Relaxed structures from a DFT study of Cd on Pt's site at the intrinsic stacking fault on (111) in Pt (Fm-3m)

They can include metastable forms and reference structures, such as a clean host or a free molecule. Learned potentials proposed many of the starting structures, and made any amorphous part.

A guest at one site (CdPt131), relaxed in r2SCAN:
132
Lattice="8.3613 -4.8274 0 0 9.6548 0 0 0 25.1164" pbc="T T T"
Pt 5.575 -3.219 2.233
Pt 1.394 -0.803 2.239
Pt 4.18 -0.804 2.236
Pt 6.969 -0.805 2.233
Pt 0.001 1.609 2.239
Pt 2.786 1.609 2.239
Pt 5.573 1.608 2.233
Pt 1.394 4.022 2.236
Pt 4.18 4.022 2.233
Pt 6.968 4.023 2.236
Pt 0 6.438 2.233
Pt 2.787 6.438 2.233
Pt 6.97 -4.021 4.513
Pt 5.567 -1.605 4.504
Pt 8.36 -1.612 4.513
Pt 1.394 0.805 4.524
Pt 4.179 0.807 4.513
Pt 6.968 0.805 4.508
Pt 2.788 3.216 4.513
Pt 5.582 3.223 4.504
Pt 1.394 5.623 4.504
Pt 4.181 5.632 4.508
Pt 0.003 8.046 4.513
Pt 2.784 8.046 4.513
Pt 6.957 -2.407 6.769
Pt 0.002 0.001 6.799
Pt 2.786 0.001 6.799
Pt 5.571 0.003 6.782
Pt 8.36 -0.004 6.782
Pt 1.394 2.412 6.799
Pt 4.192 2.42 6.769
Pt 6.972 2.415 6.782
Pt 2.788 4.823 6.782
Pt 5.577 4.83 6.782
Pt 1.394 7.228 6.769
Pt 4.177 7.242 6.782
Pt 5.579 -3.221 9.047
Pt 6.973 -0.808 9.047
Pt 5.569 1.606 9.047
Pt 4.176 4.02 9.047
Pt 0 6.442 9.047
Pt 2.787 6.442 9.047
Pt 8.359 -3.217 9.063
Pt 4.182 -0.805 9.057
Pt 2.79 1.611 9.063
Pt 1.394 4.024 9.057
Pt 6.967 4.022 9.057
Pt 1.394 8.847 9.063
Pt 5.575 -1.609 11.349
Pt 6.968 0.805 11.344
Pt 5.574 3.218 11.349
Pt 1.394 5.632 11.349
Pt 4.181 5.632 11.344
Pt 8.352 -1.592 11.357
Cd 1.394 0.805 11.399
Pt 4.2 0.804 11.357
Pt 2.796 3.235 11.357
Pt 8.351 3.202 11.357
Pt 6.948 5.631 11.357
Pt 2.797 8.029 11.357
Pt 8.333 -3.202 13.702
Pt 4.17 -0.799 13.683
Pt 6.961 -0.799 13.685
Pt 2.815 1.626 13.702
Pt 5.582 1.613 13.685
Pt 8.36 1.6 13.685
Pt 1.394 4.011 13.683
Pt 4.188 4.028 13.685
Pt 6.978 4.029 13.683
Pt 2.788 6.428 13.685
Pt 5.566 6.44 13.685
Pt 1.394 8.817 13.702
Pt 2.794 -1.608 15.995
Pt 5.579 -1.612 15.984
Pt 1.394 0.805 15.979
Pt 4.183 0.798 15.995
Pt 6.968 0.805 15.988
Pt 0.004 3.223 15.995
Pt 2.783 3.223 15.995
Pt 5.569 3.215 15.984
Pt 8.355 3.22 15.995
Pt 1.394 5.638 15.984
Pt 4.181 5.632 15.988
Pt 6.966 5.626 15.995
Pt 4.184 -2.414 18.256
Pt 6.97 -2.415 18.255
Pt 0.001 0 18.256
Pt 2.786 0 18.256
Pt 5.577 -0.003 18.256
Pt 1.394 2.413 18.256
Pt 4.179 2.412 18.255
Pt 6.964 2.413 18.256
Pt 0.001 4.831 18.256
Pt 2.786 4.831 18.256
Pt 5.572 4.824 18.256
Pt 1.394 7.244 18.255
Pt 5.575 -3.219 20.526
Pt 1.394 -0.804 20.527
Pt 4.181 -0.805 20.527
Pt 6.969 -0.805 20.526
Pt 0 1.609 20.527
Pt 2.787 1.609 20.527
Pt 5.573 1.608 20.526
Pt 1.394 4.024 20.527
Pt 4.179 4.022 20.526
Pt 6.967 4.022 20.527
Pt 0 6.438 20.526
Pt 2.787 6.438 20.526
Pt 6.968 -4.023 22.803
Pt 2.787 -1.608 22.803
Pt 5.575 -1.61 22.801
Pt 1.394 0.805 22.805
Pt 4.18 0.804 22.803
Pt 6.968 0.805 22.8
Pt 0.001 3.218 22.803
Pt 2.786 3.218 22.803
Pt 5.574 3.218 22.801
Pt 1.394 5.633 22.801
Pt 4.181 5.632 22.8
Pt 0 8.046 22.803
Pt 4.181 -2.414 25.075
Pt 6.968 -2.414 25.076
Pt 0 0 25.08
Pt 2.787 0 25.08
Pt 5.574 0 25.075
Pt 1.394 2.414 25.08
Pt 4.18 2.413 25.076
Pt 6.967 2.414 25.075
Pt 0 4.828 25.075
Pt 2.787 4.828 25.075
Pt 5.574 4.827 25.075
Pt 1.394 7.242 25.076

A guest at one site (CdPt131), relaxed in r2SCAN:
132
Lattice="8.3613 -4.8274 0 0 9.6548 0 0 0 25.1164" pbc="T T T"
Pt 5.574 -3.218 2.231
Pt 1.396 -0.804 2.234
Pt 4.178 -0.804 2.234
Pt 6.961 -0.8 2.226
Pt 0.002 1.611 2.234
Pt 2.787 1.609 2.247
Pt 5.572 1.611 2.234
Pt 1.393 4.02 2.234
Pt 4.181 4.02 2.234
Pt 6.975 4.027 2.226
Pt 0 6.437 2.231
Pt 2.787 6.428 2.226
Pt 6.971 -4.02 4.51
Pt 5.57 -1.608 4.51
Pt 8.348 -1.601 4.495
Pt 1.394 0.805 4.524
Pt 4.18 0.805 4.524
Pt 6.965 0.808 4.51
Pt 2.787 3.218 4.524
Pt 5.588 3.226 4.495
Pt 1.392 5.628 4.51
Pt 4.182 5.628 4.51
Pt 0.004 8.047 4.51
Pt 2.787 8.03 4.495
Pt 4.182 -2.405 6.782
Pt 6.975 -2.419 6.782
Pt 2.787 -0.002 6.788
Pt 5.578 -0.002 6.79
Pt 1.392 2.414 6.788
Pt 4.182 2.414 6.788
Pt 6.961 2.409 6.782
Pt 0.008 4.824 6.782
Pt 2.787 4.831 6.79
Pt 5.567 4.824 6.782
Pt 8.358 4.825 6.79
Pt 1.393 7.249 6.782
Pt 5.574 -3.218 9.046
Pt 6.974 -0.808 9.049
Pt 6.961 4.019 9.049
Pt 0 6.437 9.046
Pt 2.787 6.444 9.049
Pt 8.351 -3.222 9.057
Pt 4.189 -0.812 9.057
Cd 2.787 1.609 9.105
Pt 5.585 1.606 9.057
Pt 1.391 4.034 9.057
Pt 4.183 4.034 9.057
Pt 1.385 8.843 9.057
Pt 2.787 -1.597 11.353
Pt 5.581 -1.615 11.352
Pt 1.364 0.787 11.382
Pt 4.21 0.787 11.382
Pt 6.976 0.801 11.352
Pt 0.01 3.212 11.353
Pt 5.564 3.212 11.353
Pt 8.354 3.213 11.352
Pt 2.787 3.253 11.382
Pt 1.392 5.641 11.352
Pt 4.182 5.641 11.352
Pt 6.959 5.629 11.352
Pt 5.574 -3.218 13.687
Pt 8.357 -3.21 13.698
Pt 4.175 -0.813 13.698
Pt 6.958 -0.799 13.684
Pt 2.787 1.609 13.684
Pt 5.578 1.618 13.698
Pt 1.384 4.022 13.698
Pt 4.19 4.022 13.698
Pt 6.977 4.028 13.684
Pt 0 6.437 13.687
Pt 2.787 6.425 13.684
Pt 1.399 8.842 13.698
Pt 6.97 -4.021 15.988
Pt 5.571 -1.608 15.988
Pt 8.356 -1.606 15.993
Pt 1.396 0.806 15.988
Pt 4.179 0.806 15.988
Pt 6.966 0.807 15.988
Pt 2.787 3.216 15.988
Pt 5.58 3.222 15.993
Pt 1.393 5.629 15.988
Pt 4.181 5.629 15.988
Pt 0.003 8.046 15.988
Pt 2.787 8.039 15.993
Pt 4.181 -2.414 18.253
Pt 6.968 -2.414 18.253
Pt 0 0 18.254
Pt 2.787 0 18.255
Pt 5.574 0 18.254
Pt 1.394 2.414 18.255
Pt 4.18 2.414 18.255
Pt 6.968 2.414 18.253
Pt 0 4.827 18.253
Pt 2.787 4.827 18.254
Pt 5.574 4.827 18.253
Pt 1.394 7.241 18.253
Pt 5.574 -3.218 20.521
Pt 1.393 -0.804 20.526
Pt 4.181 -0.804 20.526
Pt 6.969 -0.805 20.523
Pt 0.001 1.608 20.526
Pt 2.787 1.609 20.527
Pt 5.574 1.608 20.526
Pt 1.395 4.023 20.526
Pt 4.18 4.023 20.526
Pt 6.966 4.022 20.523
Pt 0 6.437 20.521
Pt 2.787 6.438 20.523
Pt 2.787 -1.608 22.799
Pt 5.575 -1.609 22.798
Pt 1.393 0.804 22.805
Pt 4.181 0.804 22.805
Pt 6.968 0.804 22.798
Pt 0.001 3.218 22.799
Pt 2.787 3.219 22.805
Pt 5.573 3.218 22.799
Pt 8.36 3.218 22.798
Pt 1.394 5.633 22.798
Pt 4.18 5.633 22.798
Pt 6.967 5.631 22.798
Pt 4.181 -2.413 25.072
Pt 6.968 -2.415 25.072
Pt 0 0 25.076
Pt 2.787 0.001 25.078
Pt 5.575 0 25.076
Pt 1.394 2.413 25.078
Pt 4.18 2.413 25.078
Pt 6.967 2.413 25.072
Pt 0.001 4.827 25.072
Pt 2.787 4.828 25.076
Pt 5.573 4.827 25.072
Pt 1.393 7.242 25.072

A guest at one site (CdPt131), relaxed in r2SCAN:
132
Lattice="8.3613 -4.8274 0 0 9.6548 0 0 0 25.1164" pbc="T T T"
Pt 5.556 -3.208 2.217
Pt 1.393 -0.804 2.239
Pt 4.176 -0.799 2.234
Pt 6.965 -0.811 2.234
Pt 0 1.609 2.239
Pt 2.805 1.62 2.217
Pt 5.581 1.61 2.234
Pt 1.396 4.017 2.234
Pt 4.185 4.028 2.234
Pt 6.968 4.023 2.239
Pt 0 6.416 2.217
Pt 2.781 6.438 2.234
Pt 6.96 -4.018 4.5
Pt 2.788 -1.61 4.518
Pt 5.578 -1.61 4.514
Pt 1.402 0.809 4.5
Pt 4.178 0.802 4.514
Pt 6.967 0.808 4.514
Pt 0 3.219 4.518
Pt 2.784 3.217 4.514
Pt 5.573 3.218 4.518
Pt 1.394 5.635 4.514
Pt 4.183 5.629 4.514
Pt 0 8.036 4.5
Pt 4.18 -2.413 6.79
Pt 6.963 -2.406 6.789
Cd 0 0 6.784
Pt 2.796 0.001 6.789
Pt 5.574 0 6.79
Pt 1.399 2.421 6.789
Pt 4.182 2.414 6.79
Pt 6.964 2.406 6.789
Pt 0 4.826 6.79
Pt 2.787 4.827 6.79
Pt 5.565 4.828 6.789
Pt 1.397 7.233 6.789
Pt 5.572 -3.217 9.055
Pt 1.4 -0.808 9.068
Pt 4.177 -0.801 9.06
Pt 6.967 -0.809 9.06
Pt 0 1.616 9.068
Pt 2.789 1.61 9.055
Pt 5.579 1.611 9.06
Pt 1.395 4.018 9.06
Pt 4.184 4.026 9.06
Pt 6.962 4.019 9.068
Pt 0 6.435 9.055
Pt 2.783 6.438 9.06
Pt 6.971 -4.025 11.351
Pt 2.816 -1.626 11.377
Pt 5.589 -1.611 11.361
Pt 1.39 0.803 11.351
Pt 4.171 0.792 11.361
Pt 6.962 0.819 11.361
Pt 2.772 3.216 11.361
Pt 5.545 3.201 11.377
Pt 0 3.252 11.377
Pt 1.399 5.646 11.361
Pt 4.19 5.62 11.361
Pt 0 8.049 11.351
Pt 5.573 -3.217 13.688
Pt 1.392 -0.804 13.683
Pt 4.181 -0.804 13.697
Pt 6.967 -0.805 13.697
Pt 0 1.608 13.683
Pt 2.788 1.61 13.688
Pt 5.575 1.609 13.697
Pt 1.394 4.022 13.697
Pt 4.181 4.024 13.697
Pt 6.969 4.024 13.683
Pt 0 6.435 13.688
Pt 2.786 6.436 13.697
Pt 6.967 -4.023 15.984
Pt 2.783 -1.607 15.988
Pt 5.572 -1.609 15.99
Pt 1.394 0.805 15.984
Pt 4.182 0.806 15.99
Pt 6.969 0.803 15.99
Pt 0 3.214 15.988
Pt 2.789 3.218 15.99
Pt 5.578 3.221 15.988
Pt 1.392 5.63 15.99
Pt 4.18 5.634 15.99
Pt 0 8.045 15.984
Pt 0 0 18.25
Pt 4.18 -2.413 18.252
Pt 6.968 -2.415 18.253
Pt 2.786 0 18.253
Pt 5.574 0 18.253
Pt 1.393 2.413 18.253
Pt 4.181 2.414 18.252
Pt 6.968 2.415 18.253
Pt 0 4.827 18.252
Pt 2.787 4.827 18.253
Pt 5.575 4.828 18.253
Pt 1.393 7.242 18.253
Pt 5.574 -3.218 20.522
Pt 1.393 -0.804 20.525
Pt 4.181 -0.805 20.522
Pt 6.968 -0.805 20.522
Pt 0 1.609 20.525
Pt 2.787 1.609 20.522
Pt 5.574 1.609 20.522
Pt 1.393 4.023 20.522
Pt 4.181 4.023 20.522
Pt 6.968 4.023 20.525
Pt 0 6.436 20.522
Pt 2.787 6.437 20.522
Pt 6.968 -4.023 22.799
Pt 2.787 -1.609 22.798
Pt 5.575 -1.609 22.796
Pt 1.393 0.804 22.799
Pt 4.18 0.804 22.796
Pt 6.967 0.805 22.796
Pt 0 3.219 22.798
Pt 2.786 3.218 22.796
Pt 5.574 3.218 22.798
Pt 1.394 5.632 22.796
Pt 4.181 5.631 22.796
Pt 0 8.046 22.799
Pt 4.173 -2.409 25.067
Pt 6.966 -2.416 25.073
Pt 0 0 25.079
Pt 2.786 0.003 25.073
Pt 5.574 0 25.073
Pt 1.395 2.411 25.073
Pt 4.189 2.418 25.067
Pt 6.971 2.414 25.073
Pt 0 4.818 25.067
Pt 2.787 4.827 25.073
Pt 5.576 4.83 25.073
Pt 1.391 7.241 25.073

A guest at one site (CdPt131), relaxed in r2SCAN:
132
Lattice="8.3613 -4.8274 0 0 9.6548 0 0 0 25.1164" pbc="T T T"
Pt 5.574 -3.218 2.239
Pt 8.351 -3.218 2.238
Pt 4.186 -0.813 2.238
Pt 6.968 -0.805 2.238
Cd 2.787 1.609 2.239
Pt 5.584 1.609 2.238
Pt 1.389 4.032 2.238
Pt 4.186 4.032 2.238
Pt 6.968 4.023 2.238
Pt 0 6.437 2.239
Pt 2.787 6.436 2.238
Pt 1.388 8.842 2.238
Pt 6.971 -4.02 4.519
Pt 5.57 -1.608 4.519
Pt 8.36 -1.608 4.514
Pt 1.386 0.8 4.529
Pt 4.188 0.8 4.529
Pt 6.964 0.808 4.519
Pt 2.787 3.227 4.529
Pt 5.576 3.219 4.514
Pt 1.392 5.628 4.519
Pt 4.182 5.628 4.519
Pt 0.004 8.047 4.519
Pt 2.787 8.044 4.514
Pt 4.183 -2.409 6.792
Pt 6.971 -2.418 6.792
Pt 2.787 0.001 6.788
Pt 5.59 -0.009 6.809
Pt 1.394 2.413 6.788
Pt 4.18 2.413 6.788
Pt 6.964 2.409 6.792
Pt 0.005 4.827 6.792
Pt 2.787 4.846 6.809
Pt 5.569 4.827 6.792
Pt 8.345 4.818 6.809
Pt 1.392 7.246 6.792
Pt 5.574 -3.218 9.059
Pt 1.392 -0.802 9.06
Pt 4.182 -0.802 9.06
Pt 6.976 -0.81 9.066
Pt 0.001 1.606 9.06
Pt 2.787 1.609 9.056
Pt 5.573 1.606 9.06
Pt 1.397 4.023 9.06
Pt 4.177 4.023 9.06
Pt 6.959 4.018 9.066
Pt 0 6.437 9.059
Pt 2.787 6.447 9.066
Pt 6.968 -4.023 11.358
Pt 2.787 -1.61 11.357
Pt 5.574 -1.609 11.358
Pt 1.393 0.804 11.358
Pt 4.181 0.804 11.358
Pt 6.968 0.805 11.358
Pt -0.001 3.219 11.357
Pt 2.787 3.218 11.358
Pt 5.575 3.219 11.357
Pt 1.393 5.632 11.358
Pt 4.181 5.632 11.358
Pt 0 8.045 11.358
Pt 5.574 -3.218 13.686
Pt 1.394 -0.804 13.686
Pt 4.18 -0.804 13.686
Pt 6.967 -0.804 13.686
Pt 0.001 1.61 13.686
Pt 2.787 1.609 13.687
Pt 5.574 1.61 13.686
Pt 1.393 4.022 13.686
Pt 4.181 4.022 13.686
Pt 6.969 4.023 13.686
Pt 0 6.437 13.686
Pt 2.787 6.435 13.686
Pt 6.969 -4.022 15.982
Pt 5.573 -1.609 15.982
Pt 8.36 -1.609 15.983
Pt 1.394 0.805 15.986
Pt 4.18 0.805 15.986
Pt 6.967 0.805 15.982
Pt 2.787 3.218 15.986
Pt 5.575 3.219 15.983
Pt 1.393 5.631 15.982
Pt 4.181 5.631 15.982
Pt 0.001 8.046 15.982
Pt 2.787 8.044 15.983
Pt 4.181 -2.413 18.247
Pt 6.968 -2.414 18.247
Pt 0 0 18.249
Pt 2.787 0 18.249
Pt 5.575 0 18.249
Pt 1.394 2.414 18.249
Pt 4.18 2.414 18.249
Pt 6.968 2.413 18.247
Pt 0.001 4.828 18.247
Pt 2.787 4.828 18.249
Pt 5.574 4.828 18.247
Pt 1.393 7.241 18.247
Pt 5.574 -3.218 20.519
Pt 1.396 -0.804 20.519
Pt 4.178 -0.804 20.519
Pt 6.961 -0.801 20.513
Pt 0.002 1.611 20.519
Pt 2.787 1.609 20.526
Pt 5.573 1.611 20.519
Pt 1.393 4.02 20.519
Pt 4.182 4.02 20.519
Pt 6.975 4.027 20.513
Pt 0 6.437 20.519
Pt 2.787 6.429 20.513
Pt 6.971 -4.019 22.797
Pt 5.569 -1.608 22.797
Pt 8.346 -1.6 22.781
Pt 1.394 0.805 22.803
Pt 4.18 0.805 22.803
Pt 6.964 0.809 22.797
Pt 2.787 3.218 22.803
Pt 5.59 3.227 22.781
Pt 1.392 5.627 22.797
Pt 4.183 5.627 22.797
Pt 0.005 8.046 22.797
Pt 2.787 8.028 22.781
Pt 4.182 -2.41 25.075
Pt 6.971 -2.417 25.075
Pt 2.787 -0.009 25.065
Pt 5.575 -0.001 25.079
Pt 1.386 2.418 25.065
Pt 4.188 2.418 25.065
Pt 6.965 2.411 25.075
Pt 0.004 4.826 25.075
Pt 2.787 4.829 25.079
Pt 5.57 4.826 25.075
Pt 8.36 4.827 25.079
Pt 1.392 7.245 25.075

A guest at one site (CdPt131), relaxed in r2SCAN:
132
Lattice="8.3613 -4.8274 0 0 9.6548 0 0 0 25.1164" pbc="T T T"
Pt 5.573 -3.218 2.237
Pt 4.178 -0.802 2.242
Pt 6.967 -0.808 2.242
Pt 2.788 1.61 2.237
Pt 5.578 1.61 2.242
Pt 1.395 4.019 2.242
Pt 4.184 4.026 2.242
Pt 0 6.435 2.237
Pt 2.783 6.438 2.242
Pt 1.401 -0.809 2.253
Pt 0 1.618 2.253
Pt 6.96 4.018 2.253
Pt 6.968 -4.023 4.516
Pt 2.803 -1.618 4.537
Pt 5.579 -1.61 4.521
Pt 1.393 0.804 4.516
Pt 4.177 0.8 4.521
Pt 6.966 0.81 4.521
Pt 0 3.236 4.537
Pt 2.782 3.217 4.521
Pt 5.559 3.209 4.537
Pt 1.395 5.637 4.521
Pt 4.184 5.628 4.521
Pt 0 8.046 4.516
Pt 4.189 -2.419 6.8
Pt 6.971 -2.414 6.794
Pt 0 0 6.788
Pt 2.786 -0.003 6.794
Pt 5.574 0 6.794
Pt 1.39 2.414 6.794
Pt 4.172 2.409 6.8
Pt 6.966 2.416 6.794
Pt 0 4.837 6.8
Pt 2.787 4.827 6.794
Pt 5.576 4.825 6.794
Pt 1.395 7.244 6.794
Pt 5.575 -3.219 9.058
Pt 1.394 -0.805 9.058
Pt 4.181 -0.804 9.06
Pt 6.968 -0.804 9.06
Pt 0 1.609 9.058
Pt 2.786 1.609 9.058
Pt 5.574 1.609 9.06
Pt 1.394 4.023 9.06
Pt 4.18 4.023 9.06
Pt 6.968 4.023 9.058
Pt 0 6.438 9.058
Pt 2.787 6.436 9.06
Pt 6.968 -4.023 11.354
Pt 2.788 -1.61 11.358
Pt 5.575 -1.609 11.356
Pt 1.393 0.804 11.354
Pt 4.18 0.804 11.356
Pt 6.967 0.805 11.356
Pt 0 3.22 11.358
Pt 2.786 3.218 11.356
Pt 5.573 3.218 11.358
Pt 1.394 5.633 11.356
Pt 4.181 5.631 11.356
Pt 0 8.046 11.354
Pt 5.573 -3.218 13.682
Pt 1.393 -0.804 13.685
Pt 4.18 -0.804 13.684
Pt 6.967 -0.805 13.684
Pt 0 1.609 13.685
Pt 2.788 1.61 13.682
Pt 5.575 1.609 13.684
Pt 1.394 4.022 13.684
Pt 4.181 4.024 13.684
Pt 6.968 4.023 13.685
Pt 0 6.435 13.682
Pt 2.786 6.437 13.684
Pt 6.968 -4.023 15.981
Pt 2.786 -1.609 15.981
Pt 5.574 -1.609 15.98
Pt 1.394 0.805 15.981
Pt 4.181 0.804 15.98
Pt 6.968 0.804 15.98
Pt 0 3.217 15.981
Pt 2.787 3.218 15.98
Pt 5.575 3.219 15.981
Pt 1.394 5.632 15.98
Pt 4.18 5.632 15.98
Pt 0 8.046 15.981
Pt 4.172 -2.409 18.24
Pt 6.966 -2.416 18.246
Pt 2.786 0.003 18.246
Pt 5.574 0 18.246
Pt 1.395 2.411 18.246
Pt 4.189 2.419 18.24
Pt 6.971 2.414 18.246
Pt 0 4.818 18.24
Pt 2.787 4.827 18.246
Pt 5.576 4.83 18.246
Pt 1.39 7.241 18.246
Pt 0 0 18.252
Pt 5.559 -3.209 20.502
Pt 1.393 -0.804 20.524
Pt 4.177 -0.8 20.519
Pt 6.966 -0.81 20.519
Pt 0 1.609 20.524
Pt 2.803 1.618 20.502
Pt 5.579 1.61 20.519
Pt 1.395 4.018 20.519
Pt 4.184 4.027 20.519
Pt 6.968 4.023 20.524
Pt 0 6.418 20.502
Pt 2.782 6.437 20.519
Pt 6.96 -4.018 22.787
Pt 2.788 -1.61 22.803
Pt 5.578 -1.61 22.798
Pt 1.401 0.809 22.787
Pt 4.178 0.802 22.798
Pt 6.967 0.808 22.798
Pt 0 3.219 22.803
Pt 2.783 3.217 22.798
Pt 5.573 3.218 22.803
Pt 1.395 5.636 22.798
Pt 4.184 5.629 22.798
Pt 0 8.037 22.787
Pt 4.181 -2.414 25.078
Pt 6.963 -2.405 25.078
Cd 0 0 25.078
Pt 2.797 0 25.078
Pt 5.574 0 25.078
Pt 1.399 2.423 25.078
Pt 4.181 2.414 25.078
Pt 6.963 2.405 25.078
Pt 0 4.827 25.078
Pt 2.787 4.827 25.078
Pt 5.564 4.827 25.078
Pt 1.399 7.232 25.078
